Relaxed crystal structures

LaGeO2(PO4) (P-421m), relaxed in r2SCAN+rVV10:
{"group": "P-42_1m", "cell": {"a": 5.64, "c": 7.241}, "sites": [["La", "2a", 0, 0, 0], ["Ge", "2c", 0, 0.5, 0.3226], ["P", "2c", 0, 0.5, 0.6686], ["O", "4e", 0.1458, 0.6458, 0.5185], ["O", "4e", 0.3299, 0.8299, 0.8253], ["O", "4e", 0.3424, 0.8424, 0.2113]]}

LaGeO2(PO4) (P21), relaxed in r2SCAN+rVV10:
{"group": "P2_1", "cell": {"a": 8.907, "b": 5.473, "c": 5.371, "beta": 117.56}, "sites": [["La", "2a", 0.7337, 0.29, 0.273], ["Ge", "2a", -0.0037, 0.0086, 0.003], ["P", "2a", 0.3513, 0.2539, 0.129], ["O", "2a", 0.0194, 0.2626, 0.2444], ["O", "2a", 0.9502, 0.2547, 0.7381], ["O", "2a", 0.2403, 0.0294, 0.1135], ["O", "2a", 0.2416, 0.4892, 0.0729], ["O", "2a", 0.5128, 0.2683, 0.4002], ["O", "2a", 0.3961, 0.2193, 0.8848]]}

LaGeO2(PO4) (P2/c), relaxed in r2SCAN+rVV10:
{"group": "P2/c", "cell": {"a": 5.165, "b": 7.86, "c": 5.543, "beta": 105.27}, "sites": [["La", "2f", 0.5, 0.2831, 0.75], ["Ge", "2a", 0, 0, 0], ["P", "2e", 0, 0.3591, 0.25], ["O", "4g", 0.2498, 0.0157, 0.8101], ["O", "4g", -0.0002, 0.2468, 0.482], ["O", "4g", 0.261, 0.4573, 0.3373]]}

LaPO4 (I41/a), no spin, relaxed in r2SCAN+rVV10:
{"group": "I4_1/a", "origin": 2, "cell": {"a": 4.981, "c": 11.856}, "sites": [["La", "4b", 0, 0.25, 0.625], ["P", "4a", 0, 0.25, 0.125], ["O", "16f", 0.1017, 0.012, 0.1967]]}

LaGeO2(PO4) (Pc), relaxed in r2SCAN+rVV10:
{"group": "Pc", "cell": {"a": 4.875, "b": 33.036, "c": 5.148, "beta": 91.61}, "sites": [["Ge", "2a", 0.25, 0.0327, 0.665], ["Ge", "2a", 0.745, 0.0325, 0.3618], ["Ge", "2a", 0.2374, 0.0928, 0.1447], ["Ge", "2a", 0.7343, 0.1025, 0.8646], ["O", "2a", 0.418, 0.0022, 0.4019], ["O", "2a", 0.9161, 0.0022, 0.6255], ["O", "2a", 0.0773, 0.0627, 0.3957], ["O", "2a", 0.5707, 0.0655, 0.6275], ["O", "2a", 0.5768, 0.0666, 0.1324], ["O", "2a", 0.0686, 0.0672, 0.8766], ["O", "2a", 0.9441, 0.1265, 0.126], ["O", "2a", 0.4255, 0.1292, 0.9543], ["P", "2a", 0.6529, 0.1817, 0.542], ["La", "2a", 0.1628, 0.1889, 0.0144], ["O", "2a", 0.3688, 0.168, 0.4511], ["O", "2a", 0.8347, 0.1443, 0.6374], ["O", "2a", 0.6307, 0.2084, 0.7941], ["O", "2a", 0.8031, 0.2053, 0.3328], ["P", "2a", 0.1979, 0.2781, 0.5117], ["La", "2a", 0.6879, 0.2763, 0.0128], ["O", "2a", 0.1089, 0.2535, 0.7492], ["O", "2a", 0.2954, 0.2528, 0.2793], ["O", "2a", 0.4418, 0.3042, 0.6134], ["O", "2a", 0.953, 0.3033, 0.4053], ["P", "2a", 0.193, 0.3652, 0.0092], ["La", "2a", 0.6964, 0.3663, 0.51], ["O", "2a", 0.4356, 0.3393, 0.1142], ["O", "2a", 0.9505, 0.3392, 0.9059], ["O", "2a", 0.0963, 0.3907, 0.2415], ["O", "2a", 0.2897, 0.3905, 0.7757], ["P", "2a", 0.6939, 0.4561, 0.0098], ["La", "2a", 0.1943, 0.4552, 0.5096], ["O", "2a", 0.5963, 0.4308, 0.2425], ["O", "2a", 0.7909, 0.4308, 0.7768], ["O", "2a", 0.9362, 0.482, 0.1145], ["O", "2a", 0.4518, 0.4821, 0.905]]}

LaGeO2(PO4) (P-1), relaxed in r2SCAN+rVV10:
{"group": "P-1", "cell": {"a": 5.085, "b": 4.733, "c": 33.646, "alpha": 91.06, "beta": 88.24, "gamma": 91.15}, "sites": [["Ge", "2i", 0.1465, -0.0015, 0.0355], ["Ge", "2i", 0.6463, 0.5086, 0.035], ["Ge", "2i", 0.4554, 0.0297, 0.1053], ["Ge", "2i", 0.9463, 0.4963, 0.1035], ["O", "2i", 0.9439, 0.3312, 0.0535], ["O", "2i", 0.445, 0.1806, 0.0545], ["O", "2i", 0.3488, 0.6742, 0.0153], ["O", "2i", 0.8479, 0.829, 0.015], ["O", "2i", 0.2294, 0.3305, 0.1247], ["O", "2i", 0.7387, 0.2031, 0.126], ["O", "2i", 0.6491, 0.6883, 0.0857], ["O", "2i", 0.1476, 0.8311, 0.0867], ["P", "2i", 0.589, 0.7214, 0.1851], ["La", "2i", 0.045, 0.1909, 0.1858], ["O", "2i", 0.8582, 0.6706, 0.1625], ["O", "2i", 0.39, 0.8527, 0.157], ["O", "2i", 0.6608, -0.0564, 0.2169], ["O", "2i", 0.469, 0.4594, 0.2046], ["P", "2i", 0.0451, 0.7185, 0.2753], ["La", "2i", 0.5424, 0.225, 0.2755], ["O", "2i", 0.1609, -0.0439, 0.2493], ["O", "2i", -0.0506, 0.4666, 0.2495], ["O", "2i", 0.2733, 0.6226, 0.3008], ["O", "2i", 0.8041, 0.822, 0.3], ["P", "2i", 0.026, 0.2325, 0.3662], ["La", "2i", 0.5278, 0.7341, 0.3655], ["O", "2i", 0.2647, 0.1285, 0.341], ["O", "2i", 0.7952, 0.3258, 0.3411], ["O", "2i", 0.1269, 0.4824, 0.3918], ["O", "2i", 0.9154, 0.9921, 0.3924], ["P", "2i", 0.509, 0.2444, 0.4543], ["La", "2i", 0.0092, 0.7441, 0.4551], ["O", "2i", 0.6198, 0.4867, 0.4285], ["O", "2i", 0.4081, 0.9961, 0.4284], ["O", "2i", 0.7386, 0.1488, 0.4794], ["O", "2i", 0.2694, 0.346, 0.4795]]}

LaPO4 (Cmcm), no spin, relaxed in r2SCAN+rVV10:
{"group": "Cmcm", "cell": {"a": 7.156, "b": 6.396, "c": 7.258}, "sites": [["La", "4c", 0, 0.1493, 0.25], ["P", "4c", 0, 0.6511, 0.25], ["O", "8f", 0, 0.2022, 0.5813], ["O", "8g", 0.1724, 0.5076, 0.25]]}

LaGeO2(PO4) (P-1), relaxed in r2SCAN+rVV10:
{"group": "P-1", "cell": {"a": 4.993, "b": 4.585, "c": 38.493, "alpha": 89.05, "beta": 94.1, "gamma": 87.08}, "sites": [["Ge", "2i", 0.1755, 0.9935, 0.0315], ["Ge", "2i", 0.6669, 0.5076, 0.0316], ["Ge", "2i", 0.5338, 0.0206, 0.0961], ["Ge", "2i", 0.0289, 0.4735, 0.0896], ["O", "2i", 0.9858, 0.3229, 0.0468], ["O", "2i", 0.4843, 0.1831, 0.05], ["O", "2i", 0.3563, 0.6768, 0.0128], ["O", "2i", 0.8555, 0.8269, 0.0135], ["O", "2i", 0.317, 0.3227, 0.1134], ["O", "2i", 0.8404, 0.1902, 0.1122], ["O", "2i", 0.7126, 0.6841, 0.0768], ["O", "2i", 0.2112, 0.8184, 0.0763], ["P", "2i", 0.6492, 0.6783, 0.1721], ["La", "2i", 0.1502, 0.1846, 0.1704], ["O", "2i", 0.4873, 0.8266, 0.1395], ["O", "2i", 0.9523, 0.7174, 0.1691], ["O", "2i", 0.525, 0.8316, 0.2027], ["O", "2i", 0.6199, 0.3526, 0.1756], ["P", "2i", 0.0279, 0.3889, 0.2646], ["La", "2i", 0.5116, 0.8722, 0.265], ["O", "2i", 0.1601, 0.2596, 0.2329], ["O", "2i", 0.2004, 0.2556, 0.2965], ["O", "2i", 0.728, 0.3281, 0.2654], ["O", "2i", 0.036, 0.7235, 0.2642], ["P", "2i", 0.7611, 0.671, 0.359], ["La", "2i", 0.278, 0.1908, 0.3589], ["O", "2i", 0.5894, 0.8063, 0.3272], ["O", "2i", 0.6255, 0.7959, 0.3907], ["O", "2i", 0.0606, 0.7347, 0.3589], ["O", "2i", 0.7548, 0.3364, 0.359], ["P", "2i", 0.1342, 0.3609, 0.4529], ["La", "2i", 0.6173, 0.8414, 0.453], ["O", "2i", 0.2699, 0.2362, 0.4212], ["O", "2i", 0.3056, 0.2254, 0.4847], ["O", "2i", 0.8346, 0.2974, 0.453], ["O", "2i", 0.1407, 0.6955, 0.453]]}

LaGeO2(PO4) (P21/c), relaxed in r2SCAN+rVV10:
{"group": "P2_1/c", "cell": {"a": 4.902, "b": 4.646, "c": 19.283, "beta": 90.64}, "sites": [["La", "4e", 0.8244, 0.649, 0.899], ["Ge", "4e", 0.2467, 0.4078, 0.7653], ["P", "4e", 0.3329, 0.1286, 0.9153], ["O", "4e", 0.0326, 0.7448, 0.7835], ["O", "4e", 0.547, 0.6248, 0.7817], ["O", "4e", 0.173, 0.2657, 0.8518], ["O", "4e", 0.6399, 0.1753, 0.9041], ["O", "4e", 0.208, 0.279, 0.9769], ["O", "4e", 0.2954, 0.8046, 0.9172]]}

GeO2 (P41212), no spin, relaxed in r2SCAN+rVV10:
{"group": "P4_12_12", "cell": {"a": 4.895, "c": 7.004}, "sites": [["Ge", "4a", 0.333, 0.333, 0], ["O", "8b", 0.2236, 0.181, 0.2122]]}

LaGeO2(PO4) (P21/c), relaxed in r2SCAN+rVV10:
{"group": "P2_1/c", "cell": {"a": 5.073, "b": 4.715, "c": 20.551, "beta": 102.61}, "sites": [["La", "4e", 0.7804, 0.679, 0.9041], ["Ge", "4e", 0.1794, 0.4765, 0.7856], ["P", "4e", 0.2932, 0.1549, 0.9202], ["O", "4e", 0.965, 0.7742, 0.7844], ["O", "4e", 0.5067, 0.5689, 0.8027], ["O", "4e", 0.0945, 0.2939, 0.8563], ["O", "4e", 0.5881, 0.2131, 0.9189], ["O", "4e", 0.1863, 0.2886, 0.9766], ["O", "4e", 0.2567, 0.8341, 0.9162]]}

LaGeO2(PO4) (P-1), relaxed in r2SCAN+rVV10:
{"group": "P-1", "cell": {"a": 6.962, "b": 6.558, "c": 20.085, "alpha": 89.44, "beta": 87.74, "gamma": 102.53}, "sites": [["Ge", "2i", 0.9241, 0.1781, 0.0529], ["Ge", "2i", 0.3886, 0.6733, 0.0755], ["Ge", "2i", 0.3349, 0.1224, 0.0448], ["Ge", "2i", 0.79, 0.5662, 0.0522], ["O", "2i", 0.8395, 0.3608, 0.1017], ["O", "2i", 0.3963, 0.9393, 0.1023], ["O", "2i", 0.1105, 0.1011, 0.0972], ["O", "2i", 0.6036, 0.6128, 0.1068], ["O", "2i", 0.2909, 0.4171, 0.0326], ["O", "2i", 0.7791, 0.9368, 0.0327], ["O", "2i", 0.5765, 0.2294, 0.0111], ["O", "2i", 0.0376, 0.699, 0.029], ["La", "2i", 0.2097, 0.9578, 0.2115], ["P", "2i", 0.2038, 0.4431, 0.2135], ["O", "2i", 0.2209, 0.5913, 0.1498], ["O", "2i", 0.174, 0.593, 0.2691], ["O", "2i", 0.0212, 0.2663, 0.2155], ["O", "2i", 0.383, 0.344, 0.2161], ["La", "2i", 0.7236, 0.3986, 0.2658], ["P", "2i", 0.699, 0.8972, 0.2689], ["O", "2i", 0.7825, 0.0512, 0.3241], ["O", "2i", 0.5883, 0.024, 0.2253], ["O", "2i", 0.5616, 0.6975, 0.2976], ["O", "2i", 0.8617, 0.8106, 0.2309], ["La", "2i", 0.7934, 0.1008, 0.443], ["P", "2i", 0.8104, 0.6142, 0.4395], ["O", "2i", 0.7606, 0.4405, 0.4938], ["O", "2i", 0.8782, 0.5062, 0.3772], ["O", "2i", 0.9824, 0.7976, 0.4566], ["O", "2i", 0.6346, 0.7165, 0.4308], ["La", "2i", 0.2964, 0.6239, 0.3851], ["P", "2i", 0.3143, 0.1286, 0.3849], ["O", "2i", 0.2516, 0.9661, 0.3308], ["O", "2i", 0.3878, 0.007, 0.4418], ["O", "2i", 0.4828, 0.3094, 0.3602], ["O", "2i", 0.1453, 0.2329, 0.4063]]}

LaGeO2(PO4) (P-1), no spin, relaxed in r2SCAN+rVV10:
{"group": "P-1", "cell": {"a": 5.066, "b": 4.736, "c": 17, "alpha": 91.87, "beta": 97.05, "gamma": 90.82}, "sites": [["Ge", "2i", 0.1987, 0.0297, 0.0689], ["Ge", "2i", 0.6901, 0.4901, 0.0664], ["O", "2i", 0.9957, 0.3288, 0.1083], ["O", "2i", 0.5052, 0.2019, 0.1106], ["O", "2i", 0.372, 0.6836, 0.0343], ["O", "2i", 0.8703, 0.8255, 0.0343], ["P", "2i", 0.4155, 0.7278, 0.2295], ["La", "2i", 0.8716, 0.1961, 0.2311], ["O", "2i", 0.6633, 0.6723, 0.1847], ["O", "2i", 0.1882, 0.8584, 0.1734], ["O", "2i", 0.5201, 0.9526, 0.293], ["O", "2i", 0.3154, 0.4679, 0.2679], ["P", "2i", 0.9641, 0.7355, 0.4099], ["La", "2i", 0.4591, 0.2413, 0.4099], ["O", "2i", 0.0526, 0.9668, 0.3571], ["O", "2i", 0.8439, 0.4785, 0.3594], ["O", "2i", 0.2203, 0.6451, 0.4612], ["O", "2i", 0.7484, 0.8455, 0.4591]]}

LaGeO2(PO4) (P21/c), relaxed in r2SCAN+rVV10:
{"group": "P2_1/c", "cell": {"a": 19.729, "b": 4.741, "c": 9.595, "beta": 98.34}, "sites": [["La", "4e", 0.0919, 0.1816, 0.0868], ["La", "4e", 0.2794, 0.6962, 0.5309], ["Ge", "4e", 0.4182, 0.1234, 0.7945], ["Ge", "4e", 0.4573, 0.7408, 0.0229], ["P", "4e", 0.0929, 0.7341, 0.844], ["P", "4e", 0.2684, 0.2404, 0.7794], ["O", "4e", 0.0301, 0.6482, 0.4038], ["O", "4e", 0.0919, 0.0908, 0.3478], ["O", "4e", 0.0925, 0.6752, 0.1902], ["O", "4e", 0.1554, 0.6537, 0.443], ["O", "4e", 0.2141, 0.1081, 0.178], ["O", "4e", 0.2631, 0.5784, 0.2607], ["O", "4e", 0.2665, 0.1837, 0.4337], ["O", "4e", 0.339, 0.1547, 0.2368], ["O", "4e", 0.3839, 0.5763, 0.4292], ["O", "4e", 0.4014, 0.5781, 0.1363], ["O", "4e", 0.4589, 0.0765, 0.4003], ["O", "4e", 0.4961, 0.0474, 0.1317]]}

LaPO4 (Pnma), no spin, relaxed in r2SCAN+rVV10:
{"group": "Pnma", "cell": {"a": 9.666, "b": 7.214, "c": 4.729}, "sites": [["La", "4c", 0.0599, 0.25, 0.1834], ["P", "4c", 0.815, 0.25, 0.7359], ["O", "8d", 0.3929, 0.0805, 0.646], ["O", "4c", 0.3209, 0.25, 0.0892], ["O", "4c", 0.1616, 0.25, 0.6773]]}

LaGeO2(PO4) (P21/c), relaxed in r2SCAN:
{"group": "P2_1/c", "cell": {"a": 19.844, "b": 4.76, "c": 9.635, "beta": 98.57}, "sites": [["La", "4e", 0.0919, 0.1787, 0.0893], ["La", "4e", 0.2795, 0.6952, 0.531], ["Ge", "4e", 0.4181, 0.1209, 0.7963], ["Ge", "4e", 0.4574, 0.7391, 0.0246], ["P", "4e", 0.0929, 0.7349, 0.8462], ["P", "4e", 0.2689, 0.2391, 0.7794], ["O", "4e", 0.0304, 0.648, 0.4054], ["O", "4e", 0.0919, 0.0887, 0.3499], ["O", "4e", 0.0924, 0.6746, 0.193], ["O", "4e", 0.1552, 0.653, 0.4452], ["O", "4e", 0.2149, 0.1104, 0.1776], ["O", "4e", 0.2633, 0.5786, 0.2615], ["O", "4e", 0.2671, 0.1835, 0.4329], ["O", "4e", 0.3391, 0.1585, 0.2374], ["O", "4e", 0.3842, 0.5785, 0.4304], ["O", "4e", 0.4018, 0.5781, 0.1376], ["O", "4e", 0.4587, 0.0764, 0.4011], ["O", "4e", 0.4966, 0.0446, 0.1315]]}
